Relaxed structures: KTaO3/SrSn0.5Ti0.5O3 on SrTiO3(001)

Each layer is strained to the substrate's lattice, and an alloy is one ordered cell. In a superlattice, the layers' middles were held while the interfaces relaxed.

A superlattice of the two layers (K11O72Sn6Sr13Ta11Ti7), relaxed in r2SCAN:
120
Lattice="5.524 0 0 0 5.524 0 -0.0003 0.0001 48.462" pbc="T T T"
Ta 0.002 0.005 0.029
Ti 2.764 2.768 0.03
K 2.763 0.002 1.974
K 0.001 2.764 1.973
O 2.762 2.763 1.995
O 5.523 5.522 1.994
Ta 0 0.001 4.038
O 1.379 1.379 4.007
O 4.145 1.379 4.007
Ta 2.762 2.763 3.981
O 1.379 4.145 4.009
O 4.145 4.145 4.009
O 0 0.001 6.027
K 2.762 0 6.025
K 0 2.763 6.025
O 2.762 2.762 6.029
Ta 0 0 8.043
O 1.379 1.383 8.043
O 4.141 1.379 8.044
Ta 2.762 2.762 8.043
O 1.383 4.145 8.043
O 4.145 4.141 8.044
O 0.001 0 10.054
K 2.762 0 10.054
K 0 2.762 10.054
O 2.761 2.762 10.054
Ta 0 0 12.065
O 1.379 1.383 12.066
O 4.141 1.379 12.064
Ta 2.762 2.762 12.065
O 1.383 4.145 12.066
O 4.145 4.141 12.064
K 2.762 0 14.076
O 5.523 0 14.076
K 0 2.762 14.076
O 2.763 2.762 14.076
Ta 0 0 16.069
O 1.374 1.385 16.086
O 4.139 1.374 16.084
Ta 2.762 2.762 16.102
O 1.385 4.15 16.083
O 4.15 4.139 16.087
O 0 0 18.099
K 2.762 0 18.077
K 0 2.762 18.083
O 2.762 2.762 18.092
Ta 0 0 20.088
O 1.51 1.25 20.145
O 4.237 1.475 20.109
O 1.286 4.049 20.109
O 4.014 4.274 20.145
Ta 2.762 2.762 20.15
O 0 0 22.07
O 2.762 2.762 22.088
Sr 2.762 0 22.23
K 0 2.762 22.199
Sn 0 0 24.153
O 3.929 1.233 24.157
O 1.284 1.553 24.206
Ti 2.762 2.762 24.207
O 4.24 3.971 24.206
O 1.595 4.291 24.157
O 2.762 2.762 26.147
O 0 0 26.228
Sr 2.762 0 26.167
Sr 0 2.762 26.163
Ti 0 0 28.197
O 1.592 1.106 28.206
O 4.418 1.593 28.198
Sn 2.762 2.762 28.213
O 1.105 3.931 28.198
O 3.932 4.418 28.205
O 0 0 30.185
Sr 2.762 0 30.229
Sr 0 2.762 30.226
O 2.762 2.762 30.273
Sn 0 0 32.251
O 3.87 1.174 32.251
O 1.174 1.654 32.251
Ti 2.762 2.762 32.251
O 4.35 3.87 32.251
O 1.654 4.35 32.251
O 2.761 2.762 34.236
O 0 0 34.319
Sr 2.762 0 34.278
Sr 0 2.762 34.278
Ti 0 0 36.304
O 1.588 1.108 36.304
O 4.416 1.588 36.304
Sn 2.762 2.762 36.304
O 1.108 3.936 36.304
O 3.936 4.416 36.304
O -0.001 0 38.288
Sr 2.762 0 38.33
Sr 0 2.762 38.33
O 2.762 2.762 38.372
Sn 0 0 40.362
O 3.869 1.173 40.365
O 1.172 1.656 40.364
Ti 2.762 2.762 40.364
O 4.351 3.869 40.366
O 1.655 4.352 40.364
O 0 0 42.437
Sr 2.762 0 42.398
Sr 0 2.763 42.398
O 2.761 2.761 42.357
Ti 0 0.001 44.418
O 1.587 1.102 44.431
O 4.42 1.586 44.43
Sn 2.762 2.762 44.432
O 1.102 3.935 44.431
O 3.936 4.42 44.43
O -0.001 5.522 46.442
Sr 2.763 0.002 46.478
Sr -0.001 2.765 46.478
O 2.761 2.759 46.487
O 1.358 1.415 48.378
O 4.106 1.356 48.379
O 4.165 4.105 48.377
O 1.415 4.163 48.377
